Relaxed structures from a DFT study of the gas-phase ligand exchange Ru(EtCp)(dmpd) + Al(CH3)3 → Ru(dmpd)(CH3) + Al(EtCp)(CH3)2; dmpd: 2,4-dimethylpentadienyl

They can include metastable forms and fragments. Learned potentials proposed many of the starting structures.

A free molecule (8 C, 14 H and 1 Ru atoms, singlet), relaxed in ωB97X-D3(BJ):
23
pbc="F F F"
Ru 0.676 0.144 0.539
C 0.928 0.177 -1.489
H 1.73 0.816 -1.881
H 0.919 -0.812 -1.955
C -0.302 0.883 -1.19
C -0.435 2.345 -1.554
H -0.735 2.447 -2.61
H 0.533 2.859 -1.441
H -1.179 2.863 -0.93
C -1.336 0.285 -0.415
H -2.184 0.926 -0.153
C -1.165 -0.893 0.367
C -0.009 -1.752 0.203
H 0.128 -2.481 1.013
H 0.266 -2.159 -0.774
C -2.13 -1.143 1.505
H -1.591 -1.509 2.393
H -2.687 -0.236 1.785
H -2.856 -1.924 1.222
C 2.582 -0.192 1.208
H 3.125 0.778 1.18
H 3.204 -0.944 0.696
H 2.518 -0.475 2.282

The reactants' complex (1 Al, 17 C, 29 H and 1 Ru atoms, singlet), relaxed in ωB97X-D3(BJ):
48
pbc="F F F"
Ru 0.605 0.386 0.401
C 0.956 -1.227 1.82
H 1.699 -1.996 1.589
H 0.043 -1.634 2.247
C 1.479 0.004 2.321
C 2.953 0.152 2.618
H 3.161 -0.187 3.646
H 3.295 1.194 2.523
H 3.544 -0.478 1.937
C 0.645 1.16 2.43
H 1.151 2.086 2.723
C -0.659 1.323 1.861
C -1.37 0.226 1.282
H -2.242 0.509 0.686
H -1.521 -0.694 1.843
C -1.201 2.729 1.743
H -1.848 2.948 2.608
H -1.818 2.827 0.839
H -0.402 3.485 1.711
C -1.121 2.17 -3.501
H -0.323 2.87 -3.795
H -2.085 2.592 -3.825
H -0.963 1.229 -4.052
C -1.112 1.922 -1.989
H -1.916 1.221 -1.722
H -1.311 2.864 -1.454
C 0.202 1.363 -1.518
C 1.246 2.079 -0.856
H 1.189 3.119 -0.532
C 2.359 1.202 -0.671
H 3.297 1.453 -0.176
C 2.013 -0.065 -1.215
H 2.635 -0.959 -1.226
C 0.685 0.027 -1.747
H 0.171 -0.742 -2.312
Al -0.733 -2.091 -0.266
C 0.732 -3.148 -1.102
H 1.611 -3.268 -0.446
H 0.334 -4.167 -1.265
H 1.101 -2.802 -2.083
C -1.512 -3.179 1.21
H -2.089 -3.97 0.692
H -2.228 -2.691 1.894
H -0.766 -3.705 1.83
C -2.218 -1.577 -1.49
H -1.96 -1.07 -2.435
H -2.715 -2.523 -1.776
H -2.997 -0.968 -0.997

The reactants' complex (1 Al, 17 C, 29 H and 1 Ru atoms, singlet), relaxed in ωB97X-D3(BJ):
48
pbc="F F F"
Ru 0.4 0.417 0.058
C 0.094 -1.543 3.651
H 0.59 -2.253 4.32
H -0.966 -1.706 3.437
C 0.765 -0.509 3.121
C 2.214 -0.248 3.453
H 2.32 0.736 3.942
H 2.818 -0.214 2.532
H 2.628 -1.013 4.125
C 0.151 0.502 2.222
H 0.368 1.519 2.58
C -1.11 0.409 1.54
C -1.33 -0.727 0.707
H -2.265 -0.753 0.139
H -0.996 -1.71 1.044
C -2.14 1.508 1.622
H -2.83 1.279 2.452
H -2.738 1.577 0.702
H -1.689 2.488 1.836
C -2.298 1.095 -2.539
H -1.705 0.689 -3.374
H -3.282 1.377 -2.943
H -2.442 0.287 -1.808
C -1.607 2.295 -1.894
H -2.23 2.706 -1.086
H -1.503 3.106 -2.637
C -0.237 1.993 -1.35
C 0.379 2.582 -0.201
H -0.107 3.271 0.488
C 1.752 2.16 -0.134
H 2.482 2.445 0.622
C 1.974 1.284 -1.221
H 2.903 0.759 -1.439
C 0.755 1.169 -1.982
H 0.665 0.69 -2.954
Al 0.273 -1.518 -1.418
C -1.227 -2.783 -1.596
H -2.138 -2.275 -1.961
H -0.978 -3.56 -2.339
H -1.507 -3.293 -0.661
C 1.525 -1.753 -2.931
H 2.446 -1.149 -2.895
H 1.032 -1.541 -3.897
H 1.834 -2.813 -2.981
C 1.545 -1.477 0.317
H 1.402 -1.746 1.367
H 1.404 -2.488 -0.16
H 2.606 -1.27 0.125
